Relaxed point defects in CuAlZn2S4 (I-42m)

Each is one defect in a periodic cell, named by the atoms that it adds and removes. Nearby atoms may have rearranged, and its site needn't be the most stable one. Unless it was free, the lattice is the bulk crystal's, which may come from another functional.

Ni in place of one Cu atom (Al6Cu5NiS24Zn12, charge +1, atomic moments summing to 1.8 μB), loosely relaxed in r2SCAN:
48
Lattice="2.6711 -8.0133 -5.315 2.6711 8.0133 -5.315 8.0133 -2.6711 5.315" pbc="T T T"
Ni 5.345 0.005 -10.504
Zn 5.367 -2.683 -7.987
Zn 8.025 -0.022 -7.952
Zn 5.302 2.701 -7.958
S 4.026 -3.996 -6.621
S 6.643 -1.313 -6.612
S 4.021 1.309 -6.62
Al 5.391 -5.286 -5.366
Cu 2.677 -2.663 -5.318
Cu 8.003 -2.666 -5.33
Al 5.325 -0.003 -5.312
Al 10.674 0.012 -5.296
Al 5.346 5.332 -5.287
S 11.944 -4.071 -4.059
S 4.073 -6.596 -4.035
S 6.658 -4.009 -4.024
S 4.012 -1.312 -4.013
S 9.356 -1.311 -4.044
S 6.655 1.313 -4.046
S 4.025 4.01 -4.034
Zn 8.019 -5.323 -2.669
Zn 5.338 -2.656 -2.655
Zn 10.649 -2.645 -2.658
Zn 2.671 0.021 -2.661
Zn 7.987 -0.012 -2.672
Zn 5.341 2.651 -2.671
Zn 10.65 2.664 -2.661
Zn 8.013 5.314 -2.655
S 9.37 -9.364 -1.256
S 6.711 -6.693 -1.306
S 3.979 -3.976 -1.296
S 9.341 -3.989 -1.3
S 6.692 -1.354 -1.29
S 1.314 -1.321 -1.258
S 3.999 1.348 -1.29
S 9.326 1.326 -1.306
S 6.679 3.98 -1.3
Al 7.961 2.606 -0.053
Cu 5.346 -5.34 -0.012
Al 8.021 -2.666 -0.019
Cu 5.345 -0.002 0.002
Cu 10.685 -0.014 -0.006
S 9.324 -6.675 1.283
S 6.706 -3.979 1.276
S 3.997 -1.358 1.299
S 9.329 -1.359 1.284
S 6.695 1.336 1.311
Zn 8.043 -0.001 2.658

Ni in place of one Cu atom (Al6Cu5NiS24Zn12, charge +3, atomic moments summing to 3.5 μB), relaxed in r2SCAN:
48
Lattice="2.6711 -8.0133 -5.315 2.6711 8.0133 -5.315 8.0133 -2.6711 5.315" pbc="T T T"
Zn 5.376 -2.671 -7.983
Zn 7.998 -0.014 -7.971
Zn 5.313 2.666 -7.978
S 4.031 -3.995 -6.62
S 6.661 -1.321 -6.602
S 4.012 1.322 -6.611
Al 5.337 -5.335 -5.336
Cu 7.99 -2.691 -5.32
Al 5.336 0.002 -5.312
Al 10.64 0.029 -5.277
Cu 8.012 2.667 -5.315
Al 5.383 5.306 -5.286
S 3.985 -6.693 -4.07
S 12.041 -3.984 -4.051
S 6.643 -4.035 -4.021
S 4.021 -1.325 -4.034
S 9.329 -1.321 -4.022
S 6.661 1.329 -4.036
S 4.036 4.007 -4.027
Zn 5.33 -2.672 -2.651
Zn 10.67 -2.652 -2.662
Zn 2.705 0.019 -2.67
Zn 7.986 0.004 -2.651
Zn 10.665 2.66 -2.653
Zn 8.001 -5.338 -2.646
Zn 5.343 2.666 -2.646
Zn 7.998 5.337 -2.646
S 9.297 -9.279 -1.274
S 6.669 -6.695 -1.293
S 3.993 -4.02 -1.298
S 9.334 -3.985 -1.302
S 1.408 -1.391 -1.286
S 6.687 -1.361 -1.286
S 4.002 1.346 -1.281
S 9.329 1.343 -1.288
S 6.691 3.988 -1.28
Cu 10.671 -5.334 -0.015
Al 8.023 -2.668 0.017
Cu 5.355 -0.011 -0.001
Cu 10.679 -0.007 -0.006
Al 8.021 2.673 0.002
S 9.322 -6.676 1.29
S 6.689 -3.983 1.302
S 4.007 -1.346 1.294
S 9.331 -1.345 1.308
S 6.699 1.373 1.3
Zn 8.03 0.036 2.653
Ni 8.012 -2.68 5.188

Ni in place of one Cu atom (Al6Cu5NiS24Zn12, atomic moments summing to 1 μB), relaxed in r2SCAN:
48
Lattice="2.6711 -8.0133 -5.315 2.6711 8.0133 -5.315 8.0133 -2.6711 5.315" pbc="T T T"
Ni 5.339 0.004 -10.622
Zn 5.346 -2.664 -8.013
S 4.036 -3.999 -6.618
S 6.648 -1.306 -6.625
S 4.021 1.314 -6.63
Al 5.352 -5.315 -5.328
Cu 2.672 -2.664 -5.316
Cu 8.008 -2.659 -5.332
Al 5.329 0.001 -5.327
Al 5.357 5.325 -5.307
S 4.031 -6.649 -4.073
S 11.99 -4.033 -4.074
S 6.659 -4.007 -4.029
S 4.025 -1.314 -4.022
S 9.349 -1.299 -4.033
S 6.65 1.313 -4.038
S 4.034 4.008 -4.033
Zn 5.334 -8.006 -2.682
Zn 2.662 -5.35 -2.694
Zn 8.003 -5.329 -2.657
Zn 10.679 -2.67 -2.697
Zn 7.987 -0.007 -2.655
Zn 5.333 2.653 -2.658
Zn 5.329 -2.674 -2.648
Zn 2.671 -0.002 -2.643
Zn 10.696 2.678 -2.626
Zn 8.025 5.344 -2.626
S 6.684 -6.69 -1.302
S 3.979 -4.006 -1.299
S 9.337 -3.978 -1.304
S 6.691 -1.366 -1.28
S 9.323 1.34 -1.296
S 3.989 1.354 -1.278
S 6.686 3.973 -1.295
S 9.334 -9.314 -1.249
S 1.366 -1.348 -1.245
Al 7.995 -7.992 0.003
Cu 5.348 -5.334 0.008
Al 8.016 -2.68 0.004
Cu 5.342 -0.004 0.011
Cu 10.682 -0.015 0
Al 7.995 2.645 -0.009
S 9.318 -6.68 1.288
S 6.704 -3.986 1.309
S 3.996 -1.369 1.302
S 9.324 -1.364 1.299
S 6.689 1.351 1.308
Zn 8.02 0.001 2.677

Ni in place of one Cu atom (Al6Cu5NiS24Zn12, charge +2, atomic moments summing to 2.7 μB), relaxed in r2SCAN:
48
Lattice="2.6711 -8.0133 -5.315 2.6711 8.0133 -5.315 8.0133 -2.6711 5.315" pbc="T T T"
Zn 5.382 -2.671 -7.982
Zn 7.998 -0.018 -7.975
Zn 5.308 2.668 -7.979
S 4.03 -3.994 -6.622
S 6.656 -1.313 -6.602
S 4.018 1.318 -6.607
Al 5.338 -5.328 -5.334
Cu 7.997 -2.681 -5.323
Al 5.339 0.006 -5.301
Al 10.625 0.048 -5.281
Al 5.396 5.291 -5.28
S 3.98 -6.693 -4.077
S 12.038 -3.989 -4.054
S 6.638 -4.029 -4.022
S 4.018 -1.323 -4.03
S 9.335 -1.311 -4.023
S 6.663 1.325 -4.022
S 4.041 4.002 -4.021
Zn 7.999 -5.339 -2.663
Zn 10.667 -2.644 -2.662
Zn 2.706 0.016 -2.662
Zn 5.326 -2.67 -2.649
Zn 7.982 -0.004 -2.646
Zn 5.347 2.653 -2.642
Zn 10.663 2.661 -2.648
Zn 8.002 5.331 -2.644
S 9.292 -9.267 -1.271
S 6.665 -6.686 -1.312
S 3.994 -4.022 -1.309
S 9.334 -3.986 -1.313
S 1.41 -1.397 -1.27
S 6.691 -1.369 -1.284
S 9.332 1.339 -1.289
S 3.992 1.35 -1.275
S 6.693 3.987 -1.283
Cu 5.345 -5.339 0.004
Cu 10.674 -5.337 -0.013
Al 8.02 -2.678 0.011
Cu 5.353 -0.005 -0.003
Cu 10.68 -0.01 0.001
Al 8.021 2.668 -0.013
S 9.318 -6.673 1.291
S 6.696 -3.983 1.31
S 4.007 -1.354 1.3
S 9.329 -1.357 1.311
S 6.706 1.374 1.291
Zn 8.034 0.036 2.646
Ni 8.004 -2.679 5.184

Ni in place of one Cu atom (Al16Cu15NiS64Zn32, charge -1), relaxed in r2SCAN:
128
Lattice="0 -10.6844 -10.63 -10.6844 0 -10.63 10.6844 0 -10.63" pbc="T T T"
S -1.314 -9.372 -27.867
S -4.031 -9.366 -25.284
S 1.314 -9.369 -25.282
S -1.316 -6.657 -25.288
Zn -5.355 -8.021 -23.908
Zn -0.002 -8.012 -23.92
Zn -2.661 -5.333 -23.912
S 3.983 -9.329 -22.55
S -3.985 -6.697 -22.552
S 1.357 -6.699 -22.55
S -6.711 -9.33 -22.549
S -1.362 -9.328 -22.548
S -1.359 -3.975 -22.548
Al -2.673 -8.008 -21.257
Al 2.677 -8.008 -21.262
Cu 0.001 -5.332 -21.269
Al -8.049 -8.049 -21.238
Al -2.636 -2.633 -21.238
S -9.382 -9.384 -20.019
S -3.985 -9.331 -19.974
S 1.36 -9.327 -19.975
S 6.708 -9.332 -19.974
S -6.706 -6.704 -19.972
S -1.356 -6.695 -19.969
S 3.987 -6.695 -19.967
S -3.979 -3.981 -19.974
S 1.355 -3.977 -19.975
S -1.302 -1.301 -20.018
Zn -8.049 -10.657 -18.634
Zn -10.657 -8.049 -18.637
Zn -5.349 -8.014 -18.607
Zn 0.001 -8.013 -18.605
Zn 5.353 -8.024 -18.616
Zn -8.013 -5.35 -18.603
Zn -2.676 -5.336 -18.601
Zn 2.659 -5.332 -18.613
Zn -5.334 -2.674 -18.605
Zn -0.027 -2.638 -18.639
Zn -2.638 -0.028 -18.637
S -6.655 -9.37 -17.235
S -1.312 -9.37 -17.237
S 4.031 -9.368 -17.234
S -9.373 -6.656 -17.234
S -4.034 -6.657 -17.236
S 1.313 -6.656 -17.234
S 6.653 -6.658 -17.237
S -6.655 -4.029 -17.237
S -1.314 -4.028 -17.236
S 4.028 -4.029 -17.237
S -4.029 -1.314 -17.236
S 1.311 -1.314 -17.238
Cu -8.012 -8.012 -15.954
Cu -2.671 -8.012 -15.953
Cu 8.016 -8.017 -15.957
Cu -2.673 -2.673 -15.954
Cu 2.668 -2.668 -15.958
Al 0.001 0.001 -15.956
Al -5.341 -10.677 -15.944
Al 0 -10.683 -15.931
Cu 2.668 -8.017 -15.948
Al -10.677 -5.339 -15.944
Al -5.341 -5.34 -15.944
Al -0.006 -5.34 -15.944
Al 5.343 -5.34 -15.945
Al -5.342 -0.007 -15.943
S -4.027 -9.368 -14.655
S 1.314 -9.369 -14.65
S -6.654 -6.657 -14.658
S -1.312 -6.659 -14.658
S 4.029 -6.658 -14.657
S -9.369 -4.025 -14.654
S -4.029 -4.027 -14.651
S 1.317 -4.027 -14.653
S 6.656 -4.027 -14.652
S -6.658 -1.315 -14.657
S -1.314 -1.315 -14.656
S 4.031 -1.319 -14.658
Zn -2.635 -10.657 -13.26
Zn -5.335 -8.012 -13.289
Zn -0.031 -8.048 -13.255
Zn -2.672 -5.353 -13.29
Zn 2.663 -5.355 -13.282
Zn -8.01 -5.336 -13.291
Zn -5.351 -2.672 -13.287
Zn -0.002 -2.673 -13.29
Zn 5.352 -2.663 -13.278
Zn -10.657 -2.638 -13.255
Zn -8.048 -0.031 -13.256
Zn -2.674 -0.002 -13.293
Zn 2.674 -0.002 -13.293
S -1.305 -9.385 -11.871
S -3.979 -6.706 -11.918
S 1.355 -6.708 -11.92
S -6.707 -3.98 -11.918
S -1.359 -3.987 -11.92
S 3.983 -3.988 -11.922
S -3.985 -1.356 -11.918
S 1.359 -1.358 -11.919
S 6.71 -1.354 -11.921
S -9.384 -1.302 -11.871
Al -2.634 -8.047 -10.652
Al -8.048 -2.634 -10.653
Cu 0 -5.352 -10.637
Cu -5.341 -5.342 -10.648
Cu 5.341 -5.343 -10.629
Al -2.672 -2.673 -10.631
Al 2.675 -2.672 -10.627
Cu -5.352 -0.001 -10.638
Cu 0.001 0 -10.638
Cu 5.353 0 -10.639
S -1.354 -6.706 -9.339
S -3.986 -3.988 -9.342
S 1.357 -3.987 -9.344
S -6.709 -1.353 -9.339
S -1.358 -1.355 -9.339
S 3.986 -1.353 -9.339
Zn -2.664 -5.353 -7.983
Zn -5.352 -2.665 -7.986
Zn 0.001 -2.674 -7.974
Zn -2.675 0.001 -7.97
Zn 2.672 0.001 -7.97
S -1.316 -4.03 -6.606
S -4.033 -1.318 -6.606
S 1.31 -1.313 -6.606
Cu -2.668 -2.669 -5.319
Cu 2.672 -2.672 -5.323
S -1.313 -1.317 -4.025
Ni 0.002 0.001 -0.009
